Relaxed point defects in NaHf2AgAu2O6 (C2/m)

Each is one defect in a periodic cell, named by the atoms that it adds and removes. Nearby atoms may have rearranged, and its site needn't be the most stable one. Unless it was free, the lattice is the bulk crystal's, which may come from another functional.

O in place of one Na atom (Ag5Au10Hf10Na4O31, charge -3), loosely relaxed in r2SCAN:
60
Lattice="0 -9.848 0 7.7116 0 -6.3494 6.5674 -4.924 6.1539" pbc="T T T"
Hf 7.782 -6.774 -6.149
O 8.576 -8.401 -5.278
O 7.026 -4.979 -5.27
O 6.555 -2.005 -5.234
O 6.196 -7.708 -5.091
Au 9.67 -6.523 -3.324
Au 9.536 -3.154 -3.297
Ag 9.748 -9.89 -3.194
Ag 6.801 -4.962 -3.209
Au 6.668 -1.854 -3.232
Au 6.519 -7.998 -3.146
O 12.54 -11.809 -1.272
O 12.479 -8.027 -1.265
O 9.625 -6.818 -1.263
O 12.041 -4.946 -1.268
O 9.557 -3.067 -1.254
O 6.729 -11.693 -1.201
O 9.287 -9.849 -1.167
O 3.933 -6.848 -1.161
O 3.987 -3.105 -1.209
O 3.424 -9.844 -1.128
O 6.754 -8.074 -1.14
O 6.464 -5.002 -1.147
Na 2.824 -4.954 -0.5
Hf 11.37 -13.169 -0.229
Hf 8.514 -11.451 -0.15
Hf 11.455 -6.54 -0.186
Na 5.596 -9.865 -0.068
Na 11.474 -9.922 -0.101
Hf 8.555 -8.233 -0.145
Hf 5.631 -6.606 -0.105
Na 8.561 -4.971 -0.149
Hf 5.731 -3.38 -0.116
Hf 2.873 -1.662 -0.096
Hf 2.639 -8.294 0.18
O 10.228 -11.703 0.906
O 7.771 -9.849 0.895
O 10.333 -8.016 0.896
O 7.491 -6.793 0.949
O 4.997 -4.964 0.928
O 10.658 -4.955 0.865
O 7.517 -3.134 0.89
O 4.703 -11.845 0.989
O 4.63 -8.01 1.03
O 2.071 -6.316 0.996
O 1.786 -3.092 1.024
O 2.698 -10.085 1.226
Au 7.643 -12.872 2.928
Au 10.43 -8.071 2.92
Ag 10.263 -4.886 2.946
Au 4.776 -11.768 3.043
Au 10.369 -11.659 2.961
Ag 7.372 -9.89 2.991
Au 7.589 -6.799 2.984
Ag 4.583 -4.953 2.992
Au 4.702 -8.071 3.054
O 7.789 -12.675 4.892
O 7.692 -6.938 4.997
O 7.172 -9.911 5.079
Hf 6.578 -8.321 6.14

O in place of one Na atom (Ag5Au10Hf10Na4O31, charge -2, atomic moments summing to 0.9 μB), relaxed in r2SCAN:
60
Lattice="0 -9.848 0 7.7116 0 -6.3494 6.5674 -4.924 6.1539" pbc="T T T"
O 7.052 -4.927 -5.326
O 6.562 -7.705 -5.117
O 6.567 -2.146 -5.117
Ag 9.668 -9.856 -3.173
Au 9.563 -6.818 -3.227
Au 3.89 -6.739 -3.161
Ag 6.748 -4.926 -3.249
Au 3.885 -3.126 -3.154
Au 9.557 -3.044 -3.236
Au 6.694 -7.959 -3.141
Au 6.696 -1.906 -3.138
O 11.294 -4.93 -1.617
O 12.541 -11.754 -1.282
O 12.543 -7.949 -1.285
O 9.649 -6.911 -1.199
O 6.486 -4.925 -1.151
O 9.653 -2.955 -1.209
O 6.818 -11.674 -1.114
O 9.337 -9.852 -1.087
O 3.587 -9.85 -1.096
O 6.827 -8.041 -1.118
O 3.952 -6.789 -1.122
O 3.963 -3.07 -1.116
O 12.927 -4.932 -0.379
Na 8.648 -4.932 -0.338
Hf 11.521 -13.258 -0.167
Hf 11.519 -6.454 -0.165
Na 5.736 -9.854 -0.085
Na 11.48 -9.854 -0.094
Hf 5.754 -6.552 -0.122
Na 2.869 -4.931 -0.11
Hf 5.756 -3.309 -0.088
Hf 8.628 -11.473 -0.044
Hf 2.856 -8.26 -0.005
Hf 8.627 -8.237 -0.025
Hf 0.021 -6.575 0
Hf 0.021 -3.279 0
Hf 2.858 -1.599 -0.023
O 5.014 -4.936 0.909
O 10.575 -4.932 0.883
O 4.688 -11.718 1.006
O 10.399 -11.74 0.966
O 7.841 -9.859 0.981
O 4.695 -7.986 1.001
O 10.406 -7.975 0.973
O 7.518 -6.739 0.973
O 7.531 -3.123 0.979
O 2.293 -9.856 1.102
O 1.805 -6.81 1.081
O 1.81 -3.047 1.074
Ag 4.372 -4.939 2.861
Au 7.629 -12.969 3.01
Au 4.766 -11.686 3.042
Au 4.761 -8.021 3.037
Au 7.629 -6.738 3.003
Ag 10.293 -4.93 2.954
Ag 7.553 -9.853 3.051
O 7.756 -12.823 5.02
O 7.751 -6.88 5.014
O 7.319 -9.852 5.124

O in place of one Ag atom (Ag4Au10Hf10Na5O31, charge -1), loosely relaxed in r2SCAN:
60
Lattice="0 -9.848 0 7.7116 0 -6.3494 6.5674 -4.924 6.1539" pbc="T T T"
Na 7.715 -9.848 -6.226
O 6.638 -7.938 -5.274
O 7.121 -4.928 -5.345
O 6.628 -1.914 -5.267
O 6.546 -4.941 -3.969
Au 9.57 -6.754 -3.29
Au 9.575 -3.087 -3.293
Ag 9.75 -9.844 -3.195
Au 6.712 -7.972 -3.232
Au 6.71 -1.871 -3.225
O 12.485 -11.729 -1.277
O 12.494 -7.966 -1.28
O 9.658 -6.802 -1.253
O 9.669 -3.043 -1.256
O 6.783 -11.71 -1.188
O 6.795 -7.981 -1.193
O 12.181 -4.922 -1.179
O 3.586 -9.844 -1.096
O 9.366 -9.845 -1.119
O 3.905 -6.773 -1.113
O 6.426 -4.92 -1.094
O 3.914 -3.071 -1.118
Na 8.56 -4.922 -0.356
Hf 8.567 -11.465 -0.162
Na 5.729 -9.847 -0.154
Hf 11.416 -6.543 -0.168
Hf 11.416 -13.154 -0.15
Hf 8.565 -8.231 -0.145
Hf 5.73 -6.495 -0.126
Hf 5.729 -3.353 -0.108
Hf 2.883 -8.244 -0.012
Na 2.832 -4.923 0.009
Hf 2.885 -1.602 -0.031
Na 11.436 -9.854 0.627
O 7.834 -9.851 0.895
O 10.656 -4.927 0.851
O 10.289 -11.787 0.979
O 4.659 -11.681 1.007
O 2.157 -9.851 1.036
O 4.668 -8.015 1.003
O 10.302 -7.915 0.972
O 1.764 -6.81 1.025
O 7.494 -6.781 0.962
O 4.939 -4.927 0.984
O 7.503 -3.068 0.958
O 1.773 -3.037 1.024
Ag 10.343 -4.927 2.946
Au 7.568 -13.015 2.991
Au 10.375 -11.715 3.016
Au 4.724 -11.631 3.041
Ag 7.499 -9.844 2.975
Au 4.72 -8.063 3.037
Au 10.38 -7.983 3.008
Au 7.567 -6.686 2.996
Ag 4.718 -4.924 3.073
O 7.652 -12.978 5.039
O 7.645 -6.717 5.043
O 7.287 -9.844 5.083
Hf 6.58 -11.512 6.05
Hf 6.581 -8.183 6.069

O in place of one Ag atom (Ag4Au10Hf10Na5O31, charge -3), loosely relaxed in r2SCAN:
60
Lattice="0 -9.848 0 7.7116 0 -6.3494 6.5674 -4.924 6.1539" pbc="T T T"
Na 7.714 -9.828 -6.27
Hf 7.65 -3.277 -6.207
O 6.861 -5 -5.646
O 6.678 -7.908 -5.292
O 6.629 -1.802 -5.32
Au 6.722 -7.9 -3.252
Au 9.514 -6.637 -3.316
Au 9.693 -3.043 -3.275
Ag 9.86 -9.755 -3.196
O 5.379 -4.57 -3.222
Au 7.352 -4.18 -3.232
Au 3.844 -6.798 -3.124
O 12.516 -11.821 -1.381
O 12.505 -7.947 -1.284
O 9.646 -6.725 -1.282
O 9.702 -2.988 -1.256
O 9.363 -9.805 -1.154
O 6.776 -7.928 -1.21
O 12.15 -4.87 -1.22
O 6.783 -11.64 -1.13
O 3.589 -9.797 -1.087
O 3.941 -6.772 -1.079
O 3.897 -3.028 -1.116
O 6.63 -4.95 -0.872
Hf 8.522 -11.43 -0.191
Hf 8.581 -8.17 -0.212
Hf 11.493 -6.507 -0.166
Hf 5.775 -3.281 -0.236
Hf 11.452 -13.107 -0.123
Na 5.731 -9.82 -0.135
Na 2.875 -4.877 -0.065
Na 8.641 -4.908 -0.05
Hf 2.861 -1.583 -0.098
Hf 2.865 -8.204 -0.002
Hf 5.732 -6.469 -0.033
Na 11.317 -9.788 0.812
O 7.892 -9.794 0.891
O 10.252 -7.785 0.929
O 10.72 -4.877 0.873
O 7.51 -12.884 0.977
O 10.278 -11.787 0.978
O 4.665 -11.667 0.956
O 2.168 -9.831 1.039
O 4.661 -8.019 1.035
O 7.486 -6.84 1.016
O 1.745 -6.735 0.984
O 4.903 -4.875 0.958
O 1.849 -3.04 1.056
Ag 10.238 -4.883 2.938
Au 7.594 -13.01 2.989
Au 4.73 -11.678 2.964
Ag 7.713 -9.782 2.983
Au 10.318 -7.841 2.993
Ag 4.668 -4.915 3.037
Au 4.719 -8.052 3.062
Au 7.554 -6.724 3.058
O 7.681 -12.996 5.023
O 7.428 -9.783 5.044
O 7.601 -6.742 5.109
Hf 6.576 -11.402 5.946

O in place of one Ag atom (Ag4Au10Hf10Na5O31, charge -2, atomic moments summing to 0.9 μB), loosely relaxed in r2SCAN:
60
Lattice="0 -9.848 0 7.7116 0 -6.3494 6.5674 -4.924 6.1539" pbc="T T T"
Na 7.722 -9.824 -6.275
Hf 7.665 -3.272 -6.279
O 6.994 -4.969 -5.477
O 6.645 -1.817 -5.353
O 6.667 -7.917 -5.282
Au 9.554 -6.674 -3.311
Au 9.663 -3.045 -3.27
Ag 9.852 -9.766 -3.19
Au 6.725 -7.925 -3.247
O 5.215 -4.453 -3.228
Au 7.247 -4.039 -3.177
Au 3.82 -6.818 -3.134
O 12.505 -11.749 -1.329
O 12.498 -7.988 -1.294
O 9.657 -6.735 -1.283
O 9.684 -3.01 -1.253
O 6.786 -7.934 -1.209
O 12.156 -4.867 -1.233
O 6.784 -11.644 -1.123
O 3.581 -9.818 -1.086
O 9.372 -9.819 -1.147
O 3.948 -6.774 -1.098
O 3.9 -3.004 -1.143
O 6.616 -4.956 -0.936
Hf 8.519 -11.433 -0.177
Hf 8.588 -8.185 -0.221
Hf 11.501 -6.506 -0.18
Hf 5.777 -3.286 -0.229
Hf 11.447 -13.113 -0.135
Na 5.732 -9.825 -0.14
Na 2.868 -4.886 -0.097
Hf 2.872 -8.206 -0.021
Hf 5.737 -6.479 -0.043
Na 8.631 -4.915 -0.038
Hf 2.875 -1.58 -0.036
Na 11.375 -9.802 0.722
O 7.887 -9.793 0.89
O 10.269 -7.801 0.934
O 4.919 -4.882 0.943
O 10.731 -4.89 0.873
O 10.286 -11.787 0.976
O 4.669 -11.697 0.984
O 2.17 -9.819 1.046
O 4.668 -8.015 1.022
O 7.502 -6.829 1.011
O 1.773 -6.741 0.999
O 7.506 -3.053 0.981
O 1.828 -3.049 1.063
Ag 10.287 -14.708 2.945
Au 7.579 -13.005 2.998
Au 4.72 -11.669 3.002
Ag 7.637 -9.819 2.965
Au 4.727 -8.064 3.047
Au 10.287 -7.831 2.98
Au 7.597 -6.741 3.042
Ag 4.685 -4.9 3.025
O 7.674 -12.965 5.033
O 7.373 -9.801 5.025
O 7.655 -6.756 5.078
Hf 6.581 -11.406 6.005

O in place of one Ag atom (Ag4Au10Hf10Na5O31, charge -4, atomic moments summing to 0.8 μB), relaxed in r2SCAN:
60
Lattice="0 -9.848 0 7.7116 0 -6.3494 6.5674 -4.924 6.1539" pbc="T T T"
Na 7.685 -9.808 -6.295
O 6.857 -4.92 -5.613
O 6.68 -7.858 -5.288
O 6.625 -1.861 -5.309
Au 9.601 -6.565 -3.342
Au 9.65 -3.016 -3.295
Ag 9.794 -9.76 -3.229
Au 6.746 -7.837 -3.228
Au 3.82 -6.859 -3.131
Au 7.6 -4.828 -3.068
O 5.72 -3.835 -2.592
O 12.574 -11.829 -1.446
O 12.493 -7.857 -1.358
O 6.835 -11.575 -1.169
O 9.305 -9.804 -1.208
O 6.773 -7.965 -1.183
O 9.707 -6.788 -1.219
O 12.151 -4.869 -1.225
O 9.748 -2.932 -1.246
O 3.523 -9.86 -1.128
O 3.973 -6.804 -1.12
O 3.702 -3.03 -1.128
O 6.725 -5.125 -0.737
Hf 5.765 -3.36 -0.635
Hf 11.473 -13.063 -0.18
Hf 8.525 -11.439 -0.183
Na 5.726 -9.855 -0.189
Hf 8.595 -8.203 -0.215
Hf 14.196 -8.159 -0.204
Hf 2.817 -8.223 -0.126
Hf 11.481 -6.501 -0.133
Na 2.822 -4.885 -0.084
Na 8.719 -4.875 -0.112
Hf 2.854 -1.596 0.043
Hf 5.718 -6.522 0.089
O 4.712 -11.683 0.85
O 7.917 -9.819 0.904
O 1.764 -6.755 0.868
O 4.823 -4.878 0.859
O 10.751 -4.838 0.874
O 7.549 -3.096 0.863
O 10.365 -11.716 0.995
O 2.095 -9.774 1.013
O 4.578 -8.124 0.996
O 10.281 -7.84 0.973
O 1.75 -3.041 1.016
O 7.464 -6.972 1.08
Na 11.562 -9.692 1.567
Au 7.554 -13.042 2.876
Au 4.78 -11.705 2.872
Ag 10.191 -4.896 2.913
Ag 7.681 -9.812 2.961
Au 4.631 -8.047 3.008
Au 10.106 -7.814 3.007
Ag 4.631 -4.878 2.976
Au 7.456 -6.691 3.082
O 7.62 -12.959 4.926
O 7.369 -9.768 5.002
O 7.583 -6.65 5.105
Hf 6.562 -11.375 5.972

O in place of one Hf atom (Ag5Au10Hf9Na5O31, charge -2), loosely relaxed in r2SCAN:
60
Lattice="0 -9.848 0 7.7116 0 -6.3494 6.5674 -4.924 6.1539" pbc="T T T"
Na 7.683 -9.689 -6.296
O 8.019 -6.296 -5.729
O 7.507 -5.035 -5.261
O 6.614 -1.977 -5.248
O 6.339 -8.372 -5.044
Au 9.515 -3.123 -3.258
Ag 9.712 -9.818 -3.232
Au 9.548 -6.693 -3.225
Ag 7.031 -5.017 -3.153
Au 6.677 -1.861 -3.238
Au 6.586 -8.189 -3.109
O 12.16 -11.801 -1.334
O 6.731 -11.687 -1.208
O 9.305 -9.871 -1.177
O 12.494 -8.081 -1.241
O 9.633 -6.881 -1.214
O 12.137 -5.028 -1.197
O 9.503 -3.202 -1.214
O 3.66 -9.779 -1.064
O 6.76 -7.979 -1.094
O 3.923 -6.722 -1.148
O 6.406 -4.925 -1.125
O 3.899 -2.977 -1.147
Hf 11.448 -13.195 -0.159
Hf 8.567 -11.52 -0.205
Na 11.547 -9.975 -0.191
Hf 2.766 -8.184 -0.164
Hf 8.558 -8.286 -0.094
Hf 11.419 -6.584 -0.11
Na 8.526 -4.966 -0.101
Na 2.831 -4.866 -0.149
Hf 5.68 -3.282 -0.107
Na 5.698 -9.815 -0.024
Hf 5.681 -6.526 -0.035
Hf 2.875 -1.513 -0.002
O 10.282 -11.747 0.927
O 7.795 -9.914 0.858
O 10.343 -8.1 0.947
O 10.546 -5.056 0.851
O 7.448 -3.059 0.923
O 4.669 -11.657 0.999
O 2.149 -9.739 1.026
O 4.571 -7.899 1.048
O 7.491 -6.782 0.998
O 4.937 -4.879 0.956
O 1.81 -2.956 1.049
O 1.752 -6.516 1.098
Ag 7.69 -9.871 2.914
Au 7.55 -13.036 2.951
Au 10.391 -11.644 2.959
Au 10.387 -8.047 2.981
Au 7.576 -6.602 3.03
Ag 10.411 -4.913 2.961
Au 4.613 -11.681 3.053
Au 4.672 -8.035 3.071
Ag 4.751 -4.895 3.072
O 7.754 -13.148 4.917
O 7.552 -9.44 4.862
O 7.648 -6.565 5.079
Hf 6.692 -8.185 5.957

O in place of one Hf atom (Ag5Au10Hf9Na5O31, charge -4), loosely relaxed in r2SCAN:
60
Lattice="0 -9.848 0 7.7116 0 -6.3494 6.5674 -4.924 6.1539" pbc="T T T"
O 7.279 -5.268 -5.886
O 6.694 -1.678 -5.285
O 6.427 -8.274 -5.094
O 6.496 -4.338 -4.994
Ag 9.656 -9.874 -3.271
Au 6.705 -1.722 -3.253
Au 9.694 -6.782 -3.211
Au 3.871 -6.741 -3.179
Au 3.862 -3.167 -3.179
Au 9.485 -3.175 -3.245
Ag 3.866 -0.014 -3.174
Au 6.658 -8.156 -3.147
Ag 6.653 -4.854 -3.041
O 12.09 -11.849 -1.409
O 12.489 -7.973 -1.271
O 9.324 -9.88 -1.194
O 9.633 -6.82 -1.176
O 12.098 -4.977 -1.202
O 9.491 -3.205 -1.199
O 3.958 -3.095 -1.152
O 6.733 -1.883 -1.206
O 3.702 -9.906 -1.077
O 6.812 -7.989 -1.123
O 4.019 -6.798 -1.138
O 6.493 -4.983 -1.004
Na 11.561 -9.97 -0.331
Hf 8.567 -11.524 -0.208
Hf 11.464 -13.163 -0.126
Na 5.72 -9.897 -0.079
Hf 8.601 -8.269 -0.124
Hf 2.814 -8.212 -0.057
Hf 11.467 -6.548 -0.084
Na 8.567 -4.98 -0.097
Hf 5.687 -3.336 -0.054
Hf 2.828 -1.608 -0.119
Na 0.004 -9.67 0.002
Hf 5.718 -6.602 0.018
Na 2.744 -5.015 0.04
O 7.816 -9.908 0.845
O 10.277 -11.727 0.935
O 10.352 -8.049 0.946
O 10.575 -5.006 0.882
O 7.474 -3.057 0.937
O 4.649 -11.724 0.97
O 2.191 -9.882 1.005
O 4.781 -8.119 1.01
O 7.554 -6.813 1.01
O 4.948 -4.95 0.989
O 1.791 -3.037 1.069
O 2.175 -6.858 1.183
Ag 7.731 -9.771 2.907
Au 7.621 -13.052 2.962
Au 4.575 -11.725 2.996
Au 4.781 -8.096 3.046
Au 7.589 -6.625 3.05
Ag 4.613 -4.964 3.069
O 7.724 -9.286 4.834
O 7.849 -13.145 4.912
O 7.589 -6.565 5.083
Hf 6.613 -8.31 6.079

O in place of one Hf atom (Ag5Au10Hf9Na5O31, charge -6), loosely relaxed in r2SCAN:
60
Lattice="0 -9.848 0 7.7116 0 -6.3494 6.5674 -4.924 6.1539" pbc="T T T"
Na 7.709 -9.485 -6.053
O 6.527 -1.716 -5.307
O 6.773 -4.628 -5.148
O 6.157 -8.188 -4.999
O 9.002 -7.922 -4.821
Ag 9.485 -9.603 -3.278
Au 10.205 -6.416 -3.313
Au 9.49 -3.16 -3.319
Au 6.646 -1.739 -3.297
Ag 6.489 -4.955 -3.176
Au 6.478 -8.092 -3.066
O 12.075 -11.707 -1.423
O 12.394 -7.989 -1.278
O 9.547 -6.759 -1.312
O 9.455 -3.101 -1.256
O 6.76 -1.836 -1.262
O 3.596 -9.925 -1.178
O 9.265 -9.777 -1.181
O 3.967 -6.799 -1.18
O 3.927 -3.218 -1.211
O 6.677 -7.91 -1.063
O 6.304 -5.023 -1.104
O 12.233 -4.859 -1.133
Na 2.627 -5.025 -0.473
Na 5.673 -9.88 -0.32
Hf 11.366 -6.471 -0.268
Hf 11.386 -13.082 -0.199
Hf 8.55 -11.418 -0.197
Na 11.489 -9.882 -0.209
Hf 14.209 -8.301 -0.156
Hf 8.477 -8.157 -0.174
Na 8.43 -4.938 -0.21
Hf 2.824 -1.645 -0.222
Hf 5.733 -3.317 -0.144
Hf 2.696 -8.206 0.233
Hf 5.416 -6.544 0.216
O 10.447 -4.953 0.742
O 7.77 -9.816 0.849
O 7.503 -12.813 0.928
O 4.653 -11.761 0.896
O 10.246 -11.626 0.906
O 10.28 -7.931 0.886
O 2.337 -10.13 1.048
O 4.826 -8.39 0.995
O 7.448 -6.754 1.01
O 1.788 -3.136 0.984
O 3.35 -6.349 1.12
O 5.376 -4.748 1.169
Au 4.567 -11.651 2.947
Ag 7.389 -9.822 2.909
Au 10.391 -8.082 2.905
Ag 10.261 -4.886 2.871
Au 7.695 -12.972 2.993
Au 10.412 -11.626 2.96
Au 4.768 -8.285 3.037
Au 7.516 -6.647 3.047
Ag 4.942 -4.762 3.183
O 7.205 -9.546 4.913
O 7.894 -13.074 4.955
O 7.529 -6.648 5.074

O in place of one Hf atom (Ag5Au10Hf9Na5O31, charge -3, atomic moments summing to 0.9 μB), loosely relaxed in r2SCAN:
60
Lattice="0 -9.848 0 7.7116 0 -6.3494 6.5674 -4.924 6.1539" pbc="T T T"
O 6.459 -4.784 -5.276
O 6.654 -1.829 -5.248
O 6.482 -8.274 -5.094
O 7.824 -4.981 -4.884
Ag 9.48 -9.829 -3.312
Au 9.602 -3.089 -3.266
Au 9.752 -6.809 -3.222
Ag 6.097 -4.818 -3.182
Au 6.712 -1.822 -3.23
Au 6.687 -8.167 -3.146
O 12.243 -11.833 -1.399
O 12.537 -7.969 -1.282
O 9.238 -9.878 -1.209
O 9.656 -6.877 -1.188
O 4.011 -6.786 -1.163
O 12.156 -4.968 -1.207
O 3.925 -3.115 -1.159
O 9.564 -3.131 -1.23
O 6.758 -1.898 -1.201
O 3.713 -9.882 -1.118
O 6.838 -7.986 -1.126
O 6.438 -4.964 -1.116
Na 11.445 -9.917 -0.651
Hf 8.577 -11.53 -0.172
Hf 11.464 -6.547 -0.152
Na 8.587 -4.971 -0.237
Hf 11.526 -13.137 -0.135
Na 5.747 -9.884 -0.117
Hf 8.592 -8.277 -0.075
Hf 2.816 -8.193 -0.068
Na 2.733 -5.015 -0.066
Hf 5.695 -3.345 -0.063
Hf 2.878 -1.576 -0.12
Hf 5.73 -6.593 -0.021
Hf 0.085 -3.374 0.013
O 10.604 -4.997 0.843
O 10.317 -11.724 0.924
O 7.844 -9.916 0.915
O 10.386 -8.062 0.939
O 7.493 -3.111 0.913
O 4.682 -11.707 0.952
O 2.184 -9.863 0.984
O 4.791 -8.098 0.985
O 7.556 -6.784 1.002
O 4.995 -4.95 0.982
O 1.893 -2.994 1.055
O 2.2 -6.819 1.166
Au 7.638 -13.075 2.944
Ag 10.423 -4.941 2.938
Au 4.671 -11.719 2.992
Au 10.443 -11.68 2.957
Ag 7.52 -9.897 2.985
Au 4.821 -8.075 3.027
Au 10.38 -8.078 2.969
Au 7.598 -6.695 3.049
Ag 4.631 -4.957 3.055
O 7.856 -13.145 4.894
O 7.368 -9.578 4.976
O 7.621 -6.701 5.09
Na 6.59 -14.62 6.124

O in place of one Hf atom (Ag5Au10Hf9Na5O31, charge -5, atomic moments summing to 0.9 μB), loosely relaxed in r2SCAN:
60
Lattice="0 -9.848 0 7.7116 0 -6.3494 6.5674 -4.924 6.1539" pbc="T T T"
Na 7.707 -9.6 -6.161
O 6.562 -1.703 -5.294
O 6.771 -4.627 -5.153
O 6.263 -8.227 -5.056
O 9.224 -7.942 -4.5
Au 10.156 -6.342 -3.396
Ag 9.586 -9.996 -3.269
Au 9.485 -3.186 -3.316
Au 6.659 -1.736 -3.275
Ag 6.483 -4.928 -3.175
Au 6.508 -8.108 -3.105
O 12.081 -11.722 -1.42
O 12.39 -7.95 -1.271
O 9.588 -6.741 -1.345
O 9.272 -9.803 -1.194
O 3.983 -6.834 -1.177
O 12.144 -4.894 -1.173
O 3.934 -3.176 -1.214
O 9.456 -3.108 -1.244
O 6.758 -1.846 -1.236
O 3.581 -9.868 -1.122
O 6.678 -7.894 -1.099
O 6.291 -4.992 -1.097
Na 2.633 -5.02 -0.611
Na 5.677 -9.864 -0.302
Hf 11.405 -13.085 -0.184
Hf 8.547 -11.428 -0.168
Na 11.494 -9.886 -0.228
Hf 14.207 -8.308 -0.169
Hf 8.491 -8.157 -0.241
Hf 11.363 -6.486 -0.178
Na 8.445 -4.934 -0.211
Hf 2.805 -1.638 -0.23
Hf 5.721 -3.299 -0.105
Hf 2.74 -8.204 0.221
Hf 5.464 -6.542 0.18
O 7.773 -9.795 0.822
O 10.463 -4.942 0.793
O 4.616 -11.727 0.904
O 10.262 -11.645 0.916
O 10.255 -7.949 0.883
O 7.48 -12.796 0.986
O 2.18 -10.086 0.992
O 4.816 -8.342 1.006
O 7.467 -6.757 0.975
O 3.218 -6.305 1.048
O 1.787 -3.124 0.974
O 5.342 -4.771 1.173
Ag 7.371 -9.788 2.876
Au 10.382 -8.068 2.904
Ag 10.259 -4.862 2.918
Au 10.429 -11.658 2.964
Au 4.553 -11.645 2.954
Au 7.532 -6.654 3.012
Au 7.648 -12.917 3.064
Au 4.767 -8.215 3.051
Ag 4.895 -4.76 3.175
O 7.178 -9.543 4.881
O 7.872 -13.01 5.047
O 7.53 -6.646 5.041

O in place of one Au atom (Ag5Au9Hf10Na5O31, charge +1), loosely relaxed in r2SCAN:
60
Lattice="0 -9.848 0 7.7116 0 -6.3494 6.5674 -4.924 6.1539" pbc="T T T"
Na 7.73 -9.869 -6.203
O 7.036 -4.889 -5.312
O 6.644 -1.902 -5.229
O 6.389 -7.687 -5.085
O 6.061 -7.374 -3.714
Au 9.562 -3.1 -3.288
Ag 9.815 -9.856 -3.199
Au 9.562 -6.747 -3.249
Ag 6.887 -4.98 -3.186
Au 3.86 -3.121 -3.16
Au 6.71 -1.956 -3.204
O 12.538 -11.767 -1.255
O 12.497 -7.987 -1.26
O 9.608 -3.073 -1.258
O 3.944 -6.864 -1.199
O 9.669 -6.779 -1.223
O 6.776 -1.93 -1.182
O 3.554 -9.858 -1.103
O 9.358 -9.865 -1.147
O 6.799 -8.01 -1.092
O 6.451 -4.949 -1.116
O 12.246 -4.933 -1.147
O 3.943 -3.088 -1.125
Hf 11.344 -13.191 -0.259
Na 5.719 -9.853 -0.189
Hf 8.53 -8.226 -0.173
Hf 8.529 -11.441 -0.144
Hf 5.769 -6.613 -0.124
Hf 11.418 -6.562 -0.126
Na 8.552 -4.935 -0.094
Na 11.42 -9.861 -0.006
Hf 2.868 -8.258 -0.018
Hf 0.024 -6.461 -0.02
Na 2.886 -4.939 0.024
Hf 5.709 -3.373 -0.04
Hf 2.881 -1.622 -0.045
O 10.281 -11.79 0.933
O 7.847 -9.855 0.914
O 10.681 -4.915 0.861
O 7.495 -12.887 1.023
O 4.649 -11.733 1.035
O 2.169 -9.866 1.042
O 4.629 -7.984 1.025
O 10.351 -7.973 0.971
O 7.54 -6.748 1.014
O 5.012 -4.97 0.997
O 1.79 -3.061 1.042
O 1.751 -6.81 1.069
Au 10.408 -11.852 2.931
Ag 10.238 -5.019 2.934
Au 7.623 -12.89 3.045
Ag 7.712 -9.813 3.009
Au 7.596 -6.704 3.028
Au 4.76 -11.718 3.062
Au 4.708 -8.025 3.057
Ag 4.839 -4.975 3.098
O 7.629 -12.914 5.076
O 7.334 -9.837 5.086
O 7.646 -6.748 5.063
Hf 6.576 -8.209 6.119

O in place of one Au atom (Ag5Au9Hf10Na5O31, charge -1), loosely relaxed in r2SCAN:
60
Lattice="0 -9.848 0 7.7116 0 -6.3494 6.5674 -4.924 6.1539" pbc="T T T"
Na 7.71 -9.84 -6.226
O 6.641 -7.992 -5.335
O 6.987 -4.919 -5.318
O 6.621 -1.896 -5.27
Au 9.559 -3.108 -3.268
Ag 9.776 -9.858 -3.197
Au 9.532 -6.777 -3.234
Ag 6.83 -4.915 -3.221
Au 3.871 -3.125 -3.159
Au 6.705 -1.859 -3.228
O 6.014 -7.554 -2.107
O 12.444 -11.643 -1.28
O 12.506 -7.985 -1.317
O 9.629 -6.819 -1.203
O 12.167 -4.922 -1.233
O 9.657 -3.069 -1.235
O 6.783 -1.88 -1.189
O 3.551 -9.832 -1.111
O 9.362 -9.848 -1.117
O 6.895 -8.22 -1.109
O 3.744 -6.653 -1.111
O 6.507 -4.891 -1.137
O 3.93 -3.064 -1.128
Hf 5.715 -6.595 -0.294
Hf 8.581 -11.481 -0.168
Hf 14.23 -11.513 -0.162
Hf 11.443 -6.523 -0.215
Hf 11.481 -13.151 -0.11
Na 11.437 -9.858 -0.107
Hf 2.838 -8.21 -0.055
Na 8.578 -4.923 -0.115
Hf 5.713 -3.348 -0.058
Hf 2.851 -1.595 -0.06
Na 5.709 -9.889 -0.047
Hf 8.627 -8.251 -0.007
Na 2.831 -4.922 0.062
O 7.853 -9.887 0.943
O 4.669 -7.993 0.93
O 7.485 -6.766 0.943
O 4.995 -4.984 0.901
O 10.695 -4.95 0.863
O 4.632 -11.709 1.007
O 10.328 -11.738 0.956
O 2.165 -9.846 1.03
O 10.413 -7.994 0.955
O 7.497 -3.064 0.981
O 1.768 -3.046 1.038
O 1.756 -6.809 1.086
Ag 10.315 -4.923 2.94
Au 7.545 -12.99 3.02
Au 4.691 -11.615 3.045
Au 10.291 -11.589 2.992
Ag 7.643 -9.886 3.038
Au 4.724 -8.046 2.98
Au 7.561 -6.699 2.984
Ag 4.807 -4.953 3.018
O 7.63 -6.761 5.036
O 7.61 -12.937 5.06
O 7.298 -9.859 5.102
Hf 6.568 -8.256 6.105
